Relaxed surfaces of CoPtNaO4 (P4122)

Miller indices refer to the conventional cell with roughly a = 6.1 Å, c = 8.6 Å. A slab's termination, or an adsorbate's site, needn't be the most stable one. Unless it was free, the lattice is the bulk crystal's, which may come from another functional.

A (001) slab (16 Co, 16 Na, 64 O and 16 Pt atoms), relaxed in r2SCAN:
112
Lattice="8.5636 0 0 0 8.5636 0 0 0 31.9152" pbc="T T F"
Na 7.158 7.717 7.796
O 2.712 0.863 8.313
O 5.411 3.56 8.312
O 7.03 5.271 8.326
O 1.007 7.803 8.326
Co 0.907 1.09 8.562
O 0.837 3.005 8.645
Pt 7.307 3.316 8.601
Co 5.167 5.353 8.566
O 5.042 7.286 8.599
Pt 2.947 7.517 8.606
O 7.559 1.232 8.671
O 3.278 5.44 8.734
Na 4.218 2.072 9.292
Na 0.136 6.148 9.432
O 0.86 1.149 10.389
O 5.169 5.453 10.393
O 7.707 2.916 10.528
O 3.392 7.166 10.536
Co 7.542 1.017 10.597
Pt 1.166 3.143 10.638
Co 3.29 5.271 10.642
Pt 5.413 7.452 10.599
O 5.619 0.919 10.741
O 7.428 7.667 10.736
O 3.176 3.365 10.833
O 1.399 5.15 10.813
Na 2.192 0.04 11.664
Na 6.467 4.309 11.669
O 7.452 0.889 12.514
O 3.183 5.166 12.588
O 5.681 7.673 12.598
Pt 5.446 1.143 12.749
O 1.405 3.383 12.665
Co 7.593 7.56 12.717
Co 3.314 3.274 12.764
Pt 1.174 5.416 12.788
O 3.419 1.354 12.892
O 7.701 5.64 12.88
O 5.211 3.143 12.969
O 0.927 7.428 12.958
Na 8.557 2.197 13.821
Na 4.309 6.516 13.829
O 7.663 7.447 14.642
O 3.408 3.135 14.687
O 5.196 1.352 14.757
O 0.883 5.663 14.78
Pt 3.158 1.135 14.892
Co 5.297 3.277 14.893
Pt 7.417 5.438 14.884
Co 0.999 7.577 14.888
O 7.214 3.407 15.025
O 2.913 7.665 15.032
O 1.15 0.909 15.096
O 5.409 5.173 15.098
Na 2.104 4.288 15.941
Na 6.386 8.557 15.974
O 5.432 3.372 16.819
O 1.127 7.672 16.817
O 2.932 0.874 16.89
O 7.195 5.18 16.883
Co 1.015 1.005 17.022
Pt 7.439 3.147 17.024
Co 5.28 5.268 17.027
Pt 3.135 7.407 17.032
O 5.165 7.183 17.135
O 7.69 1.147 17.229
O 0.914 2.93 17.159
O 3.381 5.399 17.273
Na 4.275 2.084 18.094
Na 0.027 6.329 18.086
O 0.929 1.138 18.946
O 7.701 2.928 19.023
O 5.209 5.418 18.957
O 3.419 7.205 19.035
Pt 5.456 7.429 19.127
Co 7.595 1.007 19.151
Pt 1.164 3.139 19.166
Co 3.311 5.286 19.198
O 5.687 0.898 19.25
O 1.399 5.172 19.317
O 7.465 7.679 19.327
O 3.17 3.392 19.401
Na 2.185 8.536 20.246
Na 6.474 4.242 20.251
O 7.458 0.917 21.082
O 5.681 7.695 21.102
O 1.338 3.363 21.174
O 3.146 5.178 21.179
Pt 5.448 1.139 21.277
Co 3.26 3.265 21.318
Pt 1.131 5.393 21.316
Co 7.572 7.575 21.273
O 3.425 1.365 21.387
O 7.674 5.679 21.379
O 5.142 3.133 21.526
O 0.887 7.392 21.522
Na 4.418 6.698 22.483
Na 8.5 2.21 22.623
O 3.277 3.05 23.244
O 7.56 7.405 23.181
Pt 3.025 0.966 23.314
O 5.119 1.277 23.271
Pt 7.228 5.329 23.309
O 0.76 5.559 23.316
Co 0.885 7.493 23.349
Co 5.189 3.192 23.353
O 1.13 0.722 23.603
O 6.994 3.419 23.602
O 5.289 5.042 23.589
O 2.748 7.574 23.589
Na 2.876 5.129 24.119

A (001) slab (8 Co, 8 Na, 32 O and 8 Pt atoms), relaxed in r2SCAN with the first 28 atoms held:
56
Lattice="6.0554 0 0 0 6.0554 0 0 0 31.0588" pbc="T T F"
Na 1.562 1.562 11.684
O 4.619 5.896 12.54
O 4.622 3.37 12.617
Co 0 4.651 12.752
Pt 3.028 4.652 12.752
O 1.433 3.37 12.888
O 1.436 5.896 12.964
Na 4.493 1.562 13.821
O 0.159 4.619 14.677
O 2.685 4.622 14.754
Co 1.405 0 14.889
Pt 1.404 3.028 14.889
O 2.685 1.433 15.025
O 0.159 1.436 15.101
Na 4.493 4.493 15.958
O 1.436 0.159 16.814
O 1.433 2.685 16.89
Co 0 1.405 17.026
Pt 3.028 1.404 17.026
O 4.619 0.159 17.238
O 4.622 2.685 17.162
Na 1.562 4.493 18.094
O 3.37 1.433 19.027
O 5.896 1.436 18.951
Co 4.651 0 19.163
Pt 4.652 3.028 19.163
O 3.37 4.622 19.299
O 5.896 4.619 19.375
Na 5.658 4.46 7.767
O 1.249 0.199 8.259
O 1.249 2.604 8.27
Pt 2.819 1.392 8.511
Co 5.932 1.392 8.559
O 4.488 2.693 8.604
O 4.491 0.119 8.682
Na 1.721 4.442 9.441
O 5.852 1.433 10.393
O 3.394 1.427 10.553
Pt 4.627 3.031 10.613
Co 4.625 6.054 10.615
O 3.37 4.623 10.768
O 5.898 4.618 10.774
Na 1.565 1.548 20.249
O 4.614 5.901 21.101
O 4.612 3.35 21.164
Pt 3.036 4.643 21.31
Co 6.035 4.642 21.303
O 1.427 3.397 21.403
O 1.424 5.869 21.51
Na 4.428 1.57 22.58
O 0.139 4.561 23.207
Pt 1.374 2.891 23.324
O 2.657 4.556 23.296
Co 1.375 5.984 23.336
O 2.536 1.33 23.539
O 0.231 1.342 23.57

A (110) slab (12 Co, 12 Na, 48 O and 12 Pt atoms), relaxed in r2SCAN:
84
Lattice="8.5476 0 0 0 8.5636 0 0 0 27.6654" pbc="T T F"
Na 4.523 2.898 7.76
O 0.22 1.444 8.305
O 4.622 5.361 8.341
O 6.241 7.08 8.296
O 1.931 3.073 8.365
Co 0.062 3.267 8.505
O 6.657 3.348 8.509
Co 6.48 5.278 8.489
Pt 2.09 1.117 8.65
O 8.401 5.185 8.559
Pt 4.348 7.315 8.657
O 4.173 0.834 8.767
O 2.273 7.615 8.83
Na 7.519 8.524 9.254
Na 3.099 4.429 9.569
O 8.431 3.4 10.336
O 6.569 5.145 10.315
Pt 6.428 3.111 10.527
O 2.433 0.87 10.589
Pt 0.015 5.449 10.564
O 4.047 7.661 10.6
Co 4.315 0.975 10.679
O 4.42 2.908 10.744
Co 2.148 7.571 10.724
O 6.245 1.108 10.771
O 0.213 7.458 10.807
O 1.99 5.68 10.859
Na 1.093 2.178 11.666
Na 5.374 6.338 11.687
O 4.51 1.132 12.577
O 6.275 2.919 12.557
O 0.126 5.675 12.614
Co 6.429 1.002 12.678
O 1.921 7.443 12.65
Co 0.005 7.584 12.7
Pt 4.272 3.136 12.807
O 6.63 7.679 12.802
O 8.354 0.922 12.852
Pt 2.127 5.435 12.868
O 4.128 5.166 13.044
O 2.267 3.391 13.056
Na 7.505 4.25 13.76
Na 3.231 0.032 13.905
O 6.541 0.891 14.609
O 8.401 7.679 14.621
O 4.08 3.36 14.813
Pt 6.4 7.41 14.797
Pt 8.546 1.146 14.858
O 2.356 5.167 14.863
Co 2.155 3.28 14.987
Co 4.279 5.261 14.965
O 6.195 5.403 15.015
O 2.001 1.363 15.108
O 0.236 3.149 15.089
O 4.4 7.17 15.051
Na 5.367 2.103 15.999
Na 1.1 6.507 15.978
O 6.264 7.165 16.806
O 0.146 1.374 16.922
O 1.971 3.174 16.894
Co 6.422 5.275 16.941
O 4.486 5.387 16.859
Co 0.041 3.307 16.986
Pt 2.154 1.171 17.138
O 6.706 3.412 17.076
O 8.321 5.185 17.066
Pt 4.289 7.396 17.102
O 4.157 0.882 17.33
O 2.295 7.701 17.351
Na 7.373 8.416 18.096
Na 3.246 4.321 18.411
O 6.547 5.23 18.835
O 8.446 3.448 18.898
Pt 6.363 3.164 19.016
Pt 0.074 5.53 19.008
O 4.128 7.661 19.107
O 2.383 0.933 19.156
Co 4.336 1.014 19.16
Co 2.206 7.567 19.177
O 6.205 1.209 19.3
O 0.348 7.485 19.325
O 4.494 2.837 19.361
O 1.967 5.766 19.369
Na 0.249 1.384 19.905

A (210) slab (16 Co, 16 Na, 64 O and 16 Pt atoms), relaxed in r2SCAN with the first 42 atoms held:
112
Lattice="8.5476 0 0 0 13.5402 0 0 0 25.5428" pbc="T T F"
O 1.925 1.353 10.843
Co 0 1.452 10.971
Na 1.068 4.804 11.042
Pt 0 8.223 10.971
Na 7.479 11.531 10.955
O 6.623 1.495 11.128
O 2.001 8.349 11.291
Co 6.411 3.336 11.6
O 4.486 3.492 11.556
O 8.335 3.208 11.699
O 4.062 10.332 11.696
O 0.212 10.048 11.838
Co 2.137 10.204 11.795
O 6.275 5.191 12.104
O 2.349 12.045 12.267
Na 3.205 2.009 12.44
Pt 4.274 5.318 12.424
Na 5.342 8.736 12.352
Co 4.274 12.089 12.423
O 6.199 12.188 12.551
O 2.272 5.497 12.717
O 8.412 0.948 12.826
Pt 6.411 0.628 12.953
O 0.136 7.79 12.97
O 4.409 0.335 13.133
Pt 2.137 7.496 13.15
O 4.138 7.177 13.276
O 6.546 2.627 13.386
O 1.925 9.477 13.551
Pt 0 2.807 13.679
Na 7.479 6.115 13.663
Co 0 9.576 13.68
O 6.623 9.619 13.836
Na 1.068 12.928 13.75
O 2.001 2.933 13.999
Co 6.411 11.46 14.308
O 4.486 11.617 14.265
O 4.062 4.916 14.404
O 8.335 11.332 14.407
O 0.212 4.632 14.546
Co 2.137 4.788 14.503
O 6.275 13.315 14.812
O 6.951 0.225 7.217
O 1.559 7.07 7.556
O 8.495 11.76 7.599
O 0.082 5.081 7.792
Na 7.284 3.33 7.981
Na 1.341 10.04 8.006
O 4.685 11.71 8.008
Pt 6.578 11.941 7.963
O 3.848 4.875 8.143
Pt 1.997 5.234 8.174
Pt 8.543 0.046 8.33
Co 8.533 6.769 8.372
O 6.603 6.904 8.435
O 2.017 0.221 8.601
O 8.369 8.612 8.984
Co 6.425 8.713 8.979
O 4.61 8.966 8.956
O 0.168 1.929 9.115
O 3.935 2.28 9.094
Co 2.146 2.043 9.165
Na 5.342 0.649 9.322
Na 3.155 7.458 9.425
O 6.367 10.523 9.412
O 2.267 3.819 9.611
Co 4.168 3.979 9.684
Pt 4.369 10.781 9.718
O 6.153 4.077 9.809
O 2.338 10.934 9.97
O 8.363 6.367 10.171
Pt 6.361 6.037 10.252
O 0.203 13.223 10.333
Pt 2.189 12.915 10.447
O 4.366 5.798 10.471
O 4.189 12.644 10.604
O 6.556 8.051 10.687
O 2.341 6.641 14.997
Na 5.378 3.317 15.102
Co 4.28 6.663 15.109
Pt 4.267 13.418 15.103
O 6.196 6.806 15.201
Na 3.207 10.137 15.256
O 2.254 0.083 15.407
O 8.436 9.069 15.536
O 0.117 2.38 15.689
Pt 6.427 8.772 15.668
Pt 2.107 2.084 15.863
O 4.435 8.403 15.873
O 4.111 1.739 16.032
O 6.525 10.768 16.115
O 1.957 4.067 16.291
Co 8.524 4.261 16.302
Pt 0.047 10.998 16.336
O 6.727 4.3 16.471
Na 1.177 7.615 16.73
O 1.925 11.115 16.736
Co 6.521 6.062 16.842
Na 7.429 0.998 16.916
O 8.321 5.94 16.939
O 4.569 6.135 16.922
Co 2.07 12.91 17.098
O 3.975 12.889 17.059
O 0.211 12.747 17.191
O 6.273 7.874 17.483
Co 4.255 1.003 17.744
O 2.293 1.193 17.674
Na 3.464 4.445 17.845
Pt 4.255 7.893 17.872
Na 5.984 12.065 17.939
O 5.758 0.789 18.428
O 3.197 8.234 19.224

A (100) slab (8 Co, 8 Na, 32 O and 8 Pt atoms), relaxed in r2SCAN with the first 22 atoms held:
56
Lattice="6.0554 0 0 0 8.5476 0 0 0 26.9308" pbc="T T F"
Na 1.562 5.342 12.062
Na 4.493 7.479 12.062
O 2.685 0.136 12.191
O 0.159 0.212 12.188
Co 0 2.137 12.219
Pt 3.028 2.137 12.221
O 3.37 4.138 12.191
O 5.896 4.062 12.188
O 1.436 1.925 13.465
O 4.619 2.349 13.465
Co 1.405 0 13.624
Co 4.651 4.274 13.624
O 4.619 6.199 13.783
O 1.436 6.623 13.783
Co 0 6.411 15.029
Pt 3.028 6.411 15.028
O 3.37 4.409 15.058
O 5.896 4.486 15.06
O 0.159 8.335 15.06
O 2.685 8.412 15.058
Na 4.493 1.068 15.187
Na 1.562 3.205 15.187
O 5.541 2.724 7.354
O 1.443 6.471 7.739
Co 1.329 8.256 7.71
Co 4.87 4.2 7.807
O 4.66 6.153 7.759
Na 4.551 1.283 8.811
Na 1.481 3.018 8.757
O 3.398 4.381 8.985
Co 0.004 6.378 9.03
Pt 3.059 6.378 8.981
O 0.112 8.327 9.03
O 2.73 8.437 8.97
O 6.008 4.527 9.169
O 4.627 6.278 10.279
O 1.457 6.564 10.277
Pt 1.412 0.017 10.617
Pt 4.656 4.265 10.65
O 1.438 2.026 10.9
O 4.622 2.26 10.913
O 4.621 6.277 16.325
O 1.465 6.519 16.341
Pt 1.379 0.012 16.643
O 1.103 1.921 16.704
Pt 4.661 4.259 16.663
O 4.613 2.274 17.036
O 2.833 0.286 17.96
O 0.041 0.296 18.081
O 5.999 3.995 18.055
O 3.319 4.122 18.099
Co 0.103 2.144 18.158
Na 4.48 7.429 18.245
Pt 3.061 2.185 18.304
Na 1.555 5.386 18.295
O 1.446 2.329 19.271
